Relaxed crystal structures

Cs4Rb2(O2)3 (Immm), relaxed in r2SCAN:
{"group": "Immm", "cell": {"a": 12.843, "b": 7.426, "c": 6.297}, "sites": [["Rb", "4g", 0, 0.2614, 0], ["Cs", "8n", 0.3325, 0.2537, 0], ["O", "4i", 0, 0, 0.3806], ["O", "8m", 0.3407, 0, 0.381]]}

Rb4Na2(O2)3 (Immm), relaxed in r2SCAN:
{"group": "Immm", "cell": {"a": 11.941, "b": 6.867, "c": 5.811}, "sites": [["Na", "4g", 0, 0.2972, 0], ["Rb", "8n", 0.3303, 0.2558, 0], ["O", "4i", 0, 0, 0.3684], ["O", "8m", 0.3541, 0, 0.37]]}

Na2BaO(O2) (P63mc), relaxed in r2SCAN:
{"group": "P6_3mc", "cell": {"a": 3.813, "c": 14.891}, "sites": [["Na", "2a", 0, 0, 0.074], ["Na", "2b", "1/3", "2/3", 0.7082], ["Ba", "2b", "1/3", "2/3", 0.3844], ["O", "2b", "1/3", "2/3", 0.0117], ["O", "2b", "1/3", "2/3", 0.1148], ["O", "2a", 0, 0, 0.3004]]}

Na2Ba4O4(O2) (R3m), relaxed in r2SCAN:
{"group": "R3m", "cell": {"a": 3.886, "c": 50.801}, "sites": [["Na", "3a", 0, 0, 0.6864], ["Na", "3a", 0, 0, 0.3889], ["Ba", "3a", 0, 0, 0.1042], ["Ba", "3a", 0, 0, 0.8347], ["Ba", "3a", 0, 0, 0.5652], ["Ba", "3a", 0, 0, 0.2961], ["O", "3a", 0, 0, -0.0043], ["O", "3a", 0, 0, 0.0257], ["O", "3a", 0, 0, 0.7443], ["O", "3a", 0, 0, 0.4745], ["O", "3a", 0, 0, 0.205], ["O", "3a", 0, 0, 0.9354]]}

Cs4K2(O2)3 (Amm2), relaxed in r2SCAN:
{"group": "Amm2", "cell": {"a": 5.71, "b": 12.574, "c": 7.541}, "sites": [["Cs", "2a", 0, 0, 0.295], ["K", "4d", 0, 0.1498, 0.8539], ["Cs", "2b", 0.5, 0, 0.6267], ["Cs", "4e", 0.5, 0.1894, 0.1845], ["O", "4c", 0.3677, 0, -0.0124], ["O", "8f", 0.1322, 0.324, 0.0207]]}

Cs4K2(O2)3 (Immm), relaxed in r2SCAN:
{"group": "Immm", "cell": {"a": 12.695, "b": 7.38, "c": 6.227}, "sites": [["K", "4g", 0, 0.2751, 0], ["Cs", "8n", 0.3321, 0.2537, 0], ["O", "4i", 0, 0, 0.3788], ["O", "8m", 0.3466, 0, 0.3796]]}
